Relaxed structures from a DFT study of an O vacancy holding one H in amorphous In-Ga-Zn oxide (In:Ga:Zn = 1:4:1)

They can include metastable forms and reference structures, such as a clean host or a free molecule. Learned potentials proposed many of the starting structures, and made any amorphous part.

A periodic cell (Ga48HIn12O101Zn12, charge -1), relaxed in HSE06:
174
Lattice="12.9534 0 0 0 12.9534 0 0 0 12.9534" pbc="T T T"
O 12.211 5.389 0.088
O 4.741 5.468 0.105
O 3.688 12.058 0.062
O 1.736 8.999 0.347
O 8.816 9.219 0.339
Ga 0.266 10.099 0.372
O 9.751 6.615 0.554
O 2.704 3.447 0.929
H 6.975 7.058 0.889
Ga 2.937 5.374 1.107
Zn 10.505 8.321 1.249
Zn 7.348 10.001 1.413
Zn 5.365 7.242 1.484
O 1.308 0.235 1.585
O 10.517 3.506 1.566
Ga 9.644 12.464 1.635
O 5.812 3.484 1.779
In 12.433 4.567 1.945
In 2.921 11.944 1.945
Zn 2.714 8.642 2.045
O 11.406 0.035 2.113
O 9.21 1.249 2.053
O 3.599 6.855 2.081
O 0.604 10.733 2.119
In 7.478 2.31 2.156
O 12.841 2.578 2.336
O 1.442 5.281 2.375
O 8.313 11.443 2.372
Ga 11.021 1.923 2.465
In 1.931 2.108 2.473
In 9.189 5.309 2.481
O 3.703 10.212 2.514
O 6.274 8.841 2.705
O 3.597 0.765 2.89
O 11.182 8.961 2.891
Ga 12.929 12.369 2.95
O 11.312 5.631 3.333
O 1.432 8.036 3.349
O 6.571 0.768 3.388
Zn 6 4.477 3.45
O 8.874 7.457 3.36
Ga 1.827 6.336 3.814
Ga 7.145 7.637 3.842
In 0.029 9.413 3.764
Ga 4.947 1.423 3.913
Zn 4.936 9.85 3.928
Ga 7.662 12.288 3.876
O 7.652 3.49 3.997
O 5.877 6.31 4.037
O 1.033 0.444 4.097
Ga 10.024 8.562 4.245
O 11.136 1.972 4.335
O 1.737 3.06 4.345
O 4.716 3.199 4.272
O 12.237 11.332 4.412
Zn 0.097 2.067 4.796
O 3.227 5.606 4.825
O 6.545 11.105 4.783
Ga 11.829 6.064 5
O 9.229 9.994 5.029
O 9.092 12.728 4.955
Ga 3.189 3.774 5.099
O 4.021 8.437 5.147
Zn 2.569 12.826 5.134
O 3.589 11.117 5.273
O 0.704 6.195 5.36
Ga 4.594 6.716 5.378
O 11.262 7.796 5.434
O 4.384 0.799 5.624
Ga 10.096 1.227 5.607
O 7.265 8.138 5.625
O 1.028 9.684 5.699
Ga 7.886 3.614 5.785
Ga 2.853 9.579 6.038
Ga 7.529 9.925 6.029
Ga 0.083 11.271 6.083
Ga 9.989 11.39 6.09
O 11.354 4.906 6.326
O 8.384 5.307 6.373
In 5.23 11.898 6.388
O 9.128 2.425 6.569
O 1.334 12.476 6.657
O 10.831 0.031 6.843
O 12.703 2.084 6.759
O 6.539 2.899 6.824
O 3.466 3.223 6.826
O 5.348 6.06 6.936
O 11.525 10.551 6.88
Ga 4.965 2.006 7.001
O 5.896 10.032 7.027
Ga 1.27 6.173 7.146
In 7.204 6.816 7.26
O 8.613 10.86 7.276
Ga 12.255 3.716 7.449
In 11.668 8.626 7.389
O 6.371 0.359 7.522
O 0.976 4.442 7.725
O 2.954 6.432 7.723
Ga 0.644 0.782 7.776
In 9.919 5.513 7.785
O 2.874 9.409 7.88
O 0.19 7.361 8.073
In 7.852 1.725 8.177
O 10.088 7.604 8.159
O 4.235 11.957 8.241
Ga 2.334 3.312 8.322
Ga 4.455 5.423 8.522
O 7.3 8.439 8.627
Ga 10.947 0.132 8.783
O 4.422 1.645 8.752
O 11.199 4.291 8.839
Ga 6.117 9.825 8.803
O 12.743 12.495 8.831
O 9.088 0.133 9.005
O 1.441 1.877 8.978
O 8.249 6.099 9.04
Zn 3.299 7.857 9.035
Ga 8.505 11.346 9.049
O 5.927 4.274 9.102
Ga 3.272 10.715 9.076
Ga 5.508 0.039 9.229
O 8.597 3.347 9.314
O 3.446 4.124 9.475
Ga 8.883 8.029 9.546
O 11.397 1.787 9.551
O 6.753 11.392 9.575
O 12.439 9.555 9.652
Ga 4.976 2.925 9.944
Ga 7.502 4.698 9.943
O 4.68 6.701 9.86
Ga 0.219 7.905 9.881
O 4.676 9.622 9.989
O 9.149 9.899 10.034
O 6.627 1.558 10.112
Ga 10.275 3.169 10.058
Ga 0.003 11.248 10.24
O 2.055 11.434 10.214
O 1.954 8.101 10.428
O 11.023 11.921 10.504
Zn 0.244 2.085 10.595
O 12.432 6.515 10.831
O 4.686 12.623 10.856
O 9.554 7.421 11.165
O 1.212 3.695 11.309
O 10.094 4.434 11.414
Ga 2.919 12.587 11.392
O 9.398 1.698 11.525
Ga 5.41 6.455 11.531
O 6.768 7.881 11.48
O 6.776 5.114 11.581
Ga 10.673 0.371 11.697
Ga 7.542 1.46 11.727
Ga 5.499 9.237 11.655
O 2.045 1.194 11.751
O 4.588 2.946 11.765
Ga 0.588 5.339 11.801
In 10.134 10.228 11.807
Ga 10.786 6.098 11.93
O 12.107 1.398 12.117
Ga 2.729 2.906 12.119
Ga 2.515 7.864 12.135
O 0.318 11.486 12.108
O 4.339 8.013 12.407
O 2.087 6.115 12.536
Ga 5.494 12.182 12.484
Ga 8.274 7.545 12.616
O 6.102 10.473 12.815
O 9.89 12.062 12.838
Zn 0.466 0.348 12.893
O 6.838 0.305 12.926
O 7.54 2.934 12.894
Zn 9.536 3.317 12.897
Ga 5.866 3.941 12.928
O 11.641 9.282 12.878

A periodic cell (Ga48HIn12O101Zn12, charge +1), relaxed in r2SCAN:
174
Lattice="12.9534 0 0 0 12.9534 0 0 0 12.9534" pbc="T T T"
O 6.795 0.536 0.027
Ga 5.768 3.939 0.055
O 3.71 12.126 0.131
O 8.836 9.11 0.236
Ga 0.249 10.091 0.417
O 9.91 6.598 0.484
O 1.595 8.854 0.465
O 2.581 3.461 1.014
Zn 5.163 7.222 1.228
Zn 10.505 8.314 1.191
Ga 2.544 5.332 1.294
Zn 7.355 9.875 1.263
O 1.258 0.172 1.587
Ga 9.621 12.363 1.571
In 7.246 1.864 1.73
O 10.216 3.612 1.668
O 5.75 3.279 1.773
H 7.627 5.422 1.815
O 9.159 1.193 1.898
In 12.237 4.565 1.92
In 2.841 11.818 1.963
O 12.667 2.557 2.147
O 3.49 6.679 2.101
Zn 2.715 8.582 2.079
O 11.337 12.93 2.101
O 0.612 10.698 2.193
O 6.378 8.425 2.255
O 8.234 11.374 2.28
Ga 10.901 1.893 2.429
In 1.759 2.015 2.511
O 1.139 5.376 2.513
O 3.798 10.121 2.477
In 9.129 5.193 2.756
O 11.084 8.954 2.863
Ga 12.844 12.318 2.977
O 3.463 0.627 3.052
O 6.524 0.694 3.356
Zn 6.018 4.378 3.395
O 11.153 5.514 3.441
O 8.837 7.211 3.544
O 1.502 8.105 3.501
Ga 7.044 7.53 3.738
In 12.882 9.338 3.847
Ga 7.606 12.17 3.827
Ga 4.899 1.363 3.915
Ga 1.807 6.373 3.927
O 7.86 3.812 3.964
O 5.821 6.192 4.043
O 0.887 0.496 4.081
Zn 4.749 9.932 4.099
Ga 9.97 8.472 4.237
O 11.076 1.989 4.288
O 1.654 3.088 4.313
O 4.723 3.153 4.252
O 12.174 11.292 4.451
O 6.44 11.021 4.733
O 9.069 12.664 4.84
Zn 0.011 2.081 4.87
O 3.2 5.577 4.882
Ga 11.831 6.023 5.049
O 9.148 9.891 5.025
Zn 2.537 12.855 5.025
Ga 3.164 3.729 5.064
O 3.956 8.418 5.207
O 11.386 7.829 5.321
O 3.497 11.089 5.301
O 0.691 6.191 5.438
Ga 4.604 6.697 5.386
Ga 10.024 1.192 5.529
O 7.037 8.128 5.529
O 4.404 0.794 5.645
Ga 7.912 3.737 5.795
O 0.881 9.636 5.871
Ga 7.432 9.875 6.023
Ga 9.94 11.348 6.024
Ga 2.743 9.55 6.11
Ga 0.007 11.331 6.143
O 11.435 4.844 6.377
O 8.514 5.394 6.369
In 5.179 11.92 6.432
O 9.072 2.414 6.469
O 1.356 12.498 6.579
O 10.812 0.032 6.759
O 12.779 2.096 6.808
O 3.483 3.152 6.769
O 6.551 3.127 6.931
O 5.419 5.981 6.92
O 11.439 10.585 6.927
Ga 5.047 2.047 6.998
O 5.82 10.057 7.083
Ga 1.328 6.18 7.202
In 7.271 6.825 7.245
O 8.485 10.97 7.172
In 11.86 8.658 7.3
O 6.346 0.488 7.495
Ga 12.42 3.734 7.53
O 2.995 6.683 7.676
Ga 0.763 0.785 7.779
O 1.158 4.443 7.803
In 10.042 5.531 7.826
O 10.179 7.671 7.971
O 2.813 9.519 7.951
O 0.215 7.314 8.139
In 7.913 1.789 8.153
O 4.177 12.145 8.268
Ga 2.533 3.26 8.367
Ga 4.391 5.684 8.434
O 7.374 8.489 8.554
Ga 11.009 0.098 8.707
O 12.809 12.449 8.741
O 4.51 1.851 8.82
O 11.391 4.343 8.929
Ga 6.146 9.832 8.862
O 9.141 0.187 8.985
O 1.58 1.844 9.006
Ga 8.483 11.425 8.96
O 8.405 6.172 9.053
Zn 3.384 8.048 9.133
Ga 3.281 10.843 9.091
O 8.765 3.398 9.227
Ga 5.508 0.146 9.25
O 3.709 4.264 9.352
Ga 9.049 8.125 9.385
O 11.513 1.748 9.491
O 6.738 11.476 9.535
O 12.501 9.58 9.666
O 4.869 6.875 9.757
Ga 0.276 7.939 9.915
O 9.188 9.983 9.892
Ga 5.143 3.091 10.043
Ga 10.421 3.121 9.998
O 4.653 9.708 10.02
O 6.693 1.601 10.069
O 6.255 4.552 10.188
Ga 8.127 4.818 10.308
Ga 0.045 11.278 10.257
O 2.072 11.51 10.267
O 2.011 8.046 10.497
O 11.095 11.95 10.467
Zn 0.326 2.036 10.587
O 12.518 6.537 10.881
O 4.71 12.763 10.913
O 9.833 7.617 11.019
O 1.34 3.689 11.167
Ga 5.925 6.308 11.207
O 9.998 4.51 11.269
O 9.445 1.77 11.547
O 6.726 8.048 11.547
Ga 2.933 12.641 11.457
Ga 7.6 1.562 11.639
Ga 10.674 0.363 11.676
Ga 0.645 5.271 11.732
Ga 5.399 9.294 11.745
In 10.171 10.167 11.697
O 2.007 1.213 11.829
O 4.542 2.984 11.847
O 7.706 5.804 11.833
Ga 10.897 6.137 11.882
O 12.096 1.428 12.091
Ga 2.707 2.906 12.189
Ga 2.507 7.829 12.227
O 0.34 11.482 12.151
Ga 8.444 7.452 12.339
Ga 5.502 12.271 12.53
O 2.107 6.035 12.577
O 7.475 3.125 12.696
O 4.215 8.272 12.684
O 9.828 12.029 12.748
O 6.168 10.6 12.766
Zn 0.393 0.347 12.919
Zn 9.494 3.487 12.862
O 12.199 5.082 12.897
O 5.213 5.672 12.858
O 11.642 9.302 12.872

A periodic cell (Ga48HIn12O101Zn12, charge +1), relaxed in HSE06:
174
Lattice="12.9534 0 0 0 12.9534 0 0 0 12.9534" pbc="T T T"
O 6.802 0.524 0.001
Ga 5.774 3.929 0.056
O 3.723 12.144 0.121
O 8.835 9.114 0.219
Ga 0.247 10.097 0.399
O 9.915 6.615 0.457
O 1.584 8.855 0.452
O 2.578 3.463 1.019
Zn 5.155 7.222 1.228
Zn 10.509 8.325 1.177
Ga 2.53 5.335 1.3
Zn 7.358 9.874 1.256
O 1.27 0.182 1.585
Ga 9.624 12.379 1.573
In 7.228 1.819 1.697
O 10.218 3.611 1.679
O 5.777 3.266 1.771
H 7.674 5.4 1.827
O 9.148 1.199 1.904
In 12.232 4.564 1.921
In 2.865 11.854 1.948
O 3.477 6.684 2.094
Zn 2.694 8.596 2.074
O 11.331 12.947 2.116
O 12.664 2.569 2.18
O 0.594 10.707 2.168
O 6.39 8.415 2.258
O 8.241 11.385 2.279
Ga 10.893 1.901 2.446
In 1.753 2.019 2.515
O 1.133 5.37 2.519
O 3.76 10.147 2.493
In 9.137 5.164 2.816
O 11.098 8.914 2.872
O 3.469 0.639 3.05
Ga 12.849 12.326 2.962
O 6.518 0.684 3.342
Zn 6.043 4.364 3.403
O 11.161 5.496 3.452
O 1.481 8.096 3.487
O 8.842 7.197 3.566
Ga 7.052 7.523 3.74
In 12.891 9.355 3.816
Ga 7.61 12.172 3.826
Ga 4.904 1.364 3.915
Ga 1.801 6.374 3.925
O 7.871 3.827 4.011
O 5.824 6.191 4.043
O 0.896 0.492 4.072
Zn 4.736 9.95 4.102
O 4.728 3.151 4.249
Ga 9.976 8.464 4.244
O 11.06 1.98 4.303
O 1.67 3.075 4.313
O 12.196 11.289 4.43
O 6.446 11.027 4.733
Zn 0.008 2.072 4.863
O 3.199 5.579 4.877
O 9.06 12.659 4.856
Ga 11.836 6.027 5.05
O 9.158 9.89 5.022
Zn 2.542 12.864 5.04
Ga 3.173 3.731 5.056
O 3.957 8.419 5.206
O 11.371 7.816 5.341
O 3.51 11.098 5.32
O 0.692 6.192 5.439
Ga 4.605 6.699 5.376
Ga 10.014 1.183 5.544
O 7.05 8.127 5.531
O 4.422 0.792 5.644
Ga 7.915 3.737 5.833
O 0.906 9.645 5.84
Ga 7.439 9.877 6.011
Ga 9.94 11.343 6.034
Ga 2.755 9.555 6.113
Ga 0.023 11.318 6.117
O 11.43 4.862 6.38
O 8.509 5.395 6.396
In 5.19 11.922 6.437
O 9.059 2.398 6.487
O 1.335 12.511 6.576
O 10.798 0.023 6.773
O 12.767 2.104 6.806
O 3.475 3.14 6.759
O 6.546 3.121 6.945
O 5.411 6.014 6.93
O 11.458 10.576 6.898
Ga 5.045 2.045 7.004
O 5.839 10.066 7.077
Ga 1.315 6.185 7.205
In 7.268 6.832 7.245
O 8.502 10.941 7.181
In 11.845 8.657 7.297
O 6.35 0.486 7.495
Ga 12.402 3.738 7.523
O 2.979 6.671 7.694
Ga 0.742 0.791 7.778
O 1.138 4.448 7.799
In 10.047 5.559 7.824
O 2.832 9.52 7.949
O 10.179 7.68 7.982
O 0.206 7.328 8.133
In 7.905 1.781 8.164
Ga 2.518 3.27 8.346
O 4.193 12.133 8.266
Ga 4.387 5.691 8.442
O 7.367 8.479 8.565
Ga 11.002 0.107 8.719
O 4.519 1.844 8.819
O 12.802 12.466 8.756
O 11.358 4.339 8.909
Ga 6.151 9.834 8.853
O 9.135 0.182 8.982
O 1.571 1.857 8.988
O 8.405 6.167 9.039
Ga 8.486 11.421 8.96
Zn 3.37 8.042 9.141
Ga 3.293 10.84 9.092
Ga 5.513 0.144 9.245
O 8.743 3.376 9.258
O 3.709 4.252 9.326
Ga 9.044 8.132 9.387
O 11.502 1.757 9.499
O 6.744 11.471 9.525
O 12.515 9.584 9.66
O 4.854 6.864 9.776
Ga 0.268 7.939 9.914
O 9.186 9.987 9.905
Ga 5.133 3.09 10.041
Ga 10.408 3.126 10.002
O 4.666 9.703 10.015
O 6.69 1.592 10.068
O 6.242 4.55 10.187
Ga 0.042 11.278 10.25
Ga 8.113 4.82 10.291
O 2.085 11.514 10.258
O 1.999 8.038 10.502
O 11.089 11.955 10.47
Zn 0.33 2.044 10.585
O 12.518 6.532 10.878
O 4.716 12.749 10.901
O 9.825 7.605 11.002
O 1.338 3.694 11.185
Ga 5.925 6.298 11.215
O 10.009 4.506 11.273
Ga 2.944 12.645 11.443
Ga 7.611 1.563 11.623
O 9.449 1.765 11.552
O 6.721 8.031 11.567
Ga 10.683 0.37 11.676
Ga 0.641 5.275 11.742
Ga 5.398 9.278 11.74
In 10.149 10.19 11.71
O 2.025 1.215 11.821
O 4.537 2.993 11.845
O 7.71 5.797 11.818
Ga 10.896 6.134 11.872
O 12.111 1.416 12.087
O 0.355 11.48 12.133
Ga 2.706 2.91 12.196
Ga 2.502 7.826 12.228
Ga 8.454 7.445 12.327
Ga 5.51 12.261 12.511
O 2.099 6.037 12.585
O 7.47 3.111 12.69
O 4.207 8.272 12.68
O 6.155 10.59 12.759
O 9.842 12.041 12.757
Zn 0.419 0.338 12.903
Zn 9.477 3.507 12.872
O 12.203 5.099 12.91
O 5.232 5.662 12.867
O 11.629 9.333 12.863

A periodic cell (Ga48HIn12O101Zn12, charge +1), relaxed in r2SCAN:
174
Lattice="12.9534 0 0 0 12.9534 0 0 0 12.9534" pbc="T T T"
O 6.774 0.437 0.052
O 12.238 5.367 0.075
O 3.678 12.022 0.126
O 4.947 5.601 0.287
O 8.924 9.248 0.261
O 1.757 9 0.4
Ga 0.298 10.117 0.409
O 9.758 6.63 0.476
O 2.703 3.429 0.984
Ga 2.803 5.321 1.22
Zn 10.568 8.364 1.199
Zn 7.399 9.906 1.356
Zn 5.142 7.272 1.483
O 1.289 0.194 1.603
O 10.441 3.525 1.582
Ga 9.658 12.378 1.638
In 7.219 1.808 1.736
O 5.831 3.343 1.739
In 12.403 4.514 1.938
O 9.154 1.181 1.993
In 2.855 11.826 1.992
Zn 2.664 8.651 2.113
O 11.376 12.951 2.145
O 3.44 6.774 2.221
O 0.658 10.705 2.187
O 12.777 2.519 2.313
In 9.273 5.458 2.349
O 6.368 8.491 2.362
O 8.283 11.37 2.35
Ga 10.943 1.896 2.455
In 1.884 2.04 2.52
O 1.352 5.249 2.454
O 3.829 10.125 2.483
O 11.116 9.11 2.822
O 3.524 0.64 3
Ga 12.897 12.333 2.983
O 11.317 5.717 3.259
O 6.489 0.627 3.355
Zn 5.889 4.376 3.361
O 8.888 7.443 3.357
O 1.418 8.069 3.431
H 8.258 3.876 3.62
Ga 1.888 6.356 3.828
Ga 7.122 7.507 3.776
In 12.898 9.361 3.867
Ga 7.625 12.181 3.877
Ga 4.908 1.337 3.956
O 5.864 6.181 4.044
O 0.959 0.452 4.117
O 7.567 3.373 4.106
Zn 4.798 9.889 4.087
O 4.668 3.124 4.247
Ga 10.001 8.615 4.187
O 11.05 1.999 4.323
O 1.681 3.043 4.364
O 12.209 11.308 4.461
Zn 0.02 2.065 4.797
O 6.459 10.997 4.754
O 3.231 5.553 4.873
Ga 11.884 6.097 4.934
O 9.173 9.985 5.033
O 9.019 12.708 4.958
Ga 3.154 3.721 5.122
Zn 2.533 12.815 5.098
O 3.964 8.381 5.187
O 11.388 7.897 5.276
O 3.507 11.047 5.31
O 0.737 6.225 5.374
Ga 4.606 6.662 5.408
Ga 10.028 1.222 5.593
O 7.155 8.105 5.551
O 4.357 0.737 5.668
Ga 7.842 3.643 5.925
O 0.915 9.632 5.87
Ga 7.477 9.872 6.023
Ga 2.766 9.508 6.115
Ga 9.938 11.384 6.107
Ga 0.031 11.314 6.152
O 11.383 4.926 6.25
O 8.39 5.345 6.32
In 5.176 11.845 6.441
O 9.113 2.437 6.6
O 1.352 12.48 6.655
O 10.794 0.041 6.822
O 12.695 2.078 6.755
O 3.457 3.165 6.842
O 6.495 2.878 6.863
O 11.462 10.585 6.945
Ga 4.936 1.945 7.05
O 5.382 6.011 6.957
O 5.857 9.973 7.064
Ga 1.32 6.171 7.155
In 7.212 6.84 7.261
In 11.816 8.639 7.277
O 8.527 10.868 7.26
Ga 12.284 3.734 7.399
O 6.33 0.336 7.541
O 1.006 4.44 7.713
In 9.966 5.546 7.713
Ga 0.674 0.8 7.775
O 3 6.443 7.759
O 10.117 7.66 7.965
O 2.859 9.37 7.954
O 0.229 7.348 8.097
In 7.849 1.68 8.193
Ga 2.346 3.311 8.349
O 4.218 11.927 8.309
Ga 4.493 5.429 8.553
O 7.309 8.425 8.683
Ga 10.968 0.127 8.763
O 4.4 1.633 8.818
O 11.224 4.311 8.789
Ga 6.116 9.815 8.85
O 12.764 12.478 8.793
O 9.104 0.12 9.024
O 1.449 1.876 9.009
O 8.326 6.106 9.014
Ga 8.492 11.345 9.038
O 5.961 4.277 9.13
Zn 3.331 7.835 9.101
Ga 3.26 10.678 9.141
Ga 5.49 0.02 9.277
O 8.604 3.315 9.322
Ga 9.014 8.083 9.406
O 11.421 1.781 9.545
O 3.461 4.144 9.493
O 6.752 11.389 9.615
O 12.443 9.571 9.716
Ga 7.558 4.711 9.933
O 4.741 6.71 9.919
Ga 0.244 7.926 9.896
Ga 4.972 2.95 9.965
Ga 10.314 3.182 9.997
O 9.2 9.907 9.986
O 6.625 1.519 10.103
O 4.691 9.597 10.066
Ga 0.047 11.272 10.254
O 2.058 11.43 10.27
O 1.978 8.098 10.475
O 11.08 11.945 10.505
Zn 0.253 2.087 10.604
O 12.496 6.482 10.808
O 4.695 12.651 10.933
O 9.728 7.446 11.021
O 1.249 3.68 11.316
O 10.114 4.425 11.38
O 9.416 1.671 11.535
Ga 2.915 12.583 11.455
O 6.845 5.144 11.579
Ga 5.462 6.452 11.585
Ga 10.704 0.369 11.721
Ga 7.577 1.471 11.655
In 10.291 10.249 11.715
O 2.063 1.201 11.8
O 4.612 3.041 11.801
Ga 0.644 5.324 11.799
O 6.773 7.864 11.797
Ga 5.481 9.267 11.753
Ga 10.877 6.06 11.856
O 12.108 1.447 12.14
Ga 2.752 2.907 12.157
Ga 2.514 7.856 12.185
O 0.316 11.516 12.153
Ga 8.495 7.642 12.403
O 4.329 8.038 12.506
O 2.155 6.074 12.568
Ga 5.471 12.202 12.563
O 7.57 2.953 12.808
O 11.731 9.236 12.834
O 6.18 10.533 12.823
O 9.905 12.034 12.825
Zn 0.454 0.392 12.927
Zn 9.58 3.281 12.861
Ga 5.932 3.99 12.935

A periodic cell (Ga48HIn12O101Zn12, charge +1), relaxed in HSE06:
174
Lattice="12.9534 0 0 0 12.9534 0 0 0 12.9534" pbc="T T T"
O 6.775 0.434 0.037
O 12.238 5.364 0.084
O 3.689 12.037 0.118
O 5.004 5.616 0.269
O 8.923 9.252 0.253
O 1.74 8.982 0.397
Ga 0.301 10.118 0.396
O 9.761 6.641 0.467
O 2.687 3.444 0.993
Ga 2.737 5.328 1.245
Zn 10.571 8.376 1.195
Zn 7.397 9.908 1.354
Zn 5.144 7.253 1.47
O 1.293 0.204 1.604
O 10.448 3.497 1.578
Ga 9.658 12.387 1.646
In 7.212 1.79 1.714
O 5.854 3.338 1.73
In 12.371 4.508 1.943
O 9.139 1.177 2.009
In 2.875 11.865 1.98
Zn 2.655 8.656 2.11
O 11.371 0.007 2.164
O 3.43 6.768 2.201
O 0.647 10.713 2.167
In 9.242 5.467 2.348
O 12.777 2.532 2.359
O 6.365 8.485 2.357
O 8.287 11.376 2.355
Ga 10.936 1.895 2.475
In 1.879 2.043 2.524
O 1.311 5.261 2.476
O 3.787 10.155 2.507
O 11.134 9.075 2.837
O 3.537 0.669 2.973
Ga 12.906 12.339 2.974
O 6.489 0.631 3.347
O 11.298 5.699 3.267
Zn 5.926 4.369 3.36
O 8.881 7.457 3.362
O 1.415 8.068 3.435
H 8.285 3.836 3.643
Ga 1.862 6.358 3.847
Ga 7.118 7.515 3.775
In 12.916 9.378 3.841
Ga 7.627 12.191 3.877
Ga 4.912 1.345 3.951
O 5.863 6.187 4.042
O 0.978 0.441 4.113
O 7.58 3.373 4.13
Zn 4.782 9.913 4.095
Ga 10.006 8.609 4.195
O 11.042 1.985 4.338
O 4.687 3.13 4.252
O 1.707 3.031 4.362
O 12.234 11.303 4.447
Zn 0.025 2.059 4.785
O 6.466 11.007 4.758
O 3.221 5.561 4.871
Ga 11.869 6.092 4.932
O 9.183 9.981 5.039
O 9.016 12.697 4.973
Ga 3.17 3.727 5.112
Zn 2.537 12.821 5.13
O 3.968 8.39 5.192
O 11.367 7.877 5.294
O 3.521 11.059 5.339
O 0.72 6.223 5.385
Ga 4.604 6.669 5.394
Ga 10.025 1.207 5.606
O 7.164 8.108 5.552
O 4.372 0.739 5.663
O 0.938 9.637 5.847
Ga 7.846 3.633 5.943
Ga 7.484 9.876 6.018
Ga 2.778 9.514 6.124
Ga 0.043 11.297 6.136
Ga 9.94 11.375 6.12
O 11.37 4.928 6.25
O 8.381 5.336 6.334
In 5.19 11.851 6.449
O 9.101 2.413 6.608
O 12.69 2.083 6.749
O 1.328 12.485 6.66
O 10.791 0.028 6.835
O 3.451 3.16 6.832
O 6.497 2.87 6.876
O 11.478 10.568 6.924
Ga 4.936 1.95 7.049
O 5.366 6.048 6.961
O 5.875 9.986 7.063
Ga 1.301 6.173 7.166
In 7.205 6.84 7.252
In 11.8 8.627 7.268
O 8.543 10.845 7.269
Ga 12.269 3.735 7.389
O 6.337 0.334 7.543
O 0.987 4.442 7.712
In 9.96 5.558 7.703
Ga 0.652 0.803 7.777
O 2.979 6.435 7.77
O 10.124 7.654 7.979
O 2.873 9.377 7.958
O 0.219 7.363 8.099
In 7.846 1.669 8.199
Ga 2.335 3.316 8.33
O 4.234 11.924 8.308
Ga 4.482 5.438 8.553
O 7.313 8.419 8.678
Ga 10.963 0.133 8.776
O 4.409 1.632 8.813
O 11.196 4.309 8.766
Ga 6.126 9.814 8.844
O 12.758 12.49 8.812
O 9.102 0.11 9.019
O 1.441 1.885 8.993
O 8.316 6.097 8.988
Ga 8.499 11.337 9.041
O 5.942 4.278 9.117
Zn 3.316 7.83 9.105
Ga 3.279 10.68 9.145
Ga 5.498 0.023 9.273
O 8.593 3.298 9.334
Ga 9.012 8.083 9.405
O 11.414 1.789 9.545
O 3.452 4.141 9.472
O 6.761 11.383 9.607
O 12.457 9.575 9.729
Ga 7.545 4.704 9.9
O 4.735 6.706 9.924
Ga 0.237 7.927 9.902
Ga 4.954 2.958 9.957
Ga 10.308 3.189 9.989
O 9.204 9.903 9.999
O 6.626 1.512 10.1
O 4.708 9.599 10.062
Ga 0.053 11.272 10.254
O 2.074 11.438 10.264
O 1.969 8.077 10.484
O 11.075 11.947 10.514
Zn 0.256 2.098 10.601
O 12.492 6.485 10.82
O 4.705 12.642 10.925
O 9.71 7.419 11.008
O 1.252 3.686 11.326
O 10.144 4.408 11.384
Ga 2.93 12.591 11.444
O 9.415 1.657 11.54
O 6.857 5.128 11.547
Ga 7.58 1.472 11.645
Ga 5.489 6.442 11.572
Ga 10.711 0.372 11.725
In 10.28 10.271 11.725
O 2.087 1.208 11.802
O 4.605 3.06 11.793
Ga 0.636 5.324 11.806
O 6.776 7.86 11.804
Ga 5.481 9.256 11.75
Ga 10.873 6.052 11.861
O 12.124 1.432 12.131
O 0.335 11.513 12.141
Ga 2.753 2.919 12.167
Ga 2.517 7.847 12.189
Ga 8.503 7.648 12.395
O 4.324 8.044 12.503
O 2.144 6.071 12.579
Ga 5.479 12.196 12.551
O 7.568 2.945 12.8
O 11.719 9.266 12.832
O 6.172 10.528 12.815
O 9.922 12.042 12.84
Zn 0.481 0.383 12.909
Zn 9.58 3.273 12.859
Ga 5.946 3.994 12.929
